Relaxed crystal structures

Rb2TiF6 (Fm-3m), relaxed in HSE06:
{"group": "Fm-3m", "cell": {"a": 8.758}, "sites": [["Rb", "8c", 0.25, 0.25, 0.25], ["Ti", "4a", 0, 0, 0], ["F", "24e", 0.2129, 0, 0]]}

RbY2F7 (Cmmm), relaxed in HSE06:
{"group": "Cmmm", "cell": {"a": 7.014, "b": 11.399, "c": 4.359}, "sites": [["Rb", "2c", 0.5, 0, 0.5], ["Y", "4i", 0, 0.1926, 0], ["F", "2a", 0, 0, 0], ["F", "4j", 0, 0.2042, 0.5], ["F", "8p", 0.1892, 0.3534, 0]]}

Rb2KYF6 (Fm-3m), relaxed in HSE06:
{"group": "Fm-3m", "cell": {"a": 9.397}, "sites": [["Rb", "8c", 0.25, 0.25, 0.25], ["Y", "4a", 0, 0, 0], ["K", "4b", 0.5, 0.5, 0.5], ["F", "24e", 0.2297, 0, 0]]}

RbSrYF6 (P-6), relaxed in HSE06:
{"group": "P-6", "cell": {"a": 6.528, "c": 3.588}, "sites": [["Y", "1a", 0, 0, 0], ["Rb", "1d", "1/3", "2/3", 0.5], ["Sr", "1f", "2/3", "1/3", 0.5], ["F", "3j", 0.6613, 0.0496, 0], ["F", "3k", 0.228, 0.0013, 0.5]]}

RbBaYF6 (P-6), relaxed in HSE06:
{"group": "P-6", "cell": {"a": 6.676, "c": 3.674}, "sites": [["Y", "1a", 0, 0, 0], ["Rb", "1d", "1/3", "2/3", 0.5], ["Ba", "1f", "2/3", "1/3", 0.5], ["F", "3j", 0.6683, 0.0359, 0], ["F", "3k", 0.2208, -0.0045, 0.5]]}

KBaYF6 (P-6), relaxed in HSE06:
{"group": "P-6", "cell": {"a": 6.559, "c": 3.671}, "sites": [["Y", "1a", 0, 0, 0], ["K", "1d", "1/3", "2/3", 0.5], ["Ba", "1f", "2/3", "1/3", 0.5], ["F", "3j", 0.6608, 0.0283, 0], ["F", "3k", 0.2223, -0.0102, 0.5]]}

RbCaYF6 (P-6), relaxed in HSE06:
{"group": "P-6", "cell": {"a": 6.427, "c": 3.499}, "sites": [["Y", "1a", 0, 0, 0], ["Rb", "1d", "1/3", "2/3", 0.5], ["Ca", "1f", "2/3", "1/3", 0.5], ["F", "3j", 0.6541, 0.0611, 0], ["F", "3k", 0.234, 0.0063, 0.5]]}
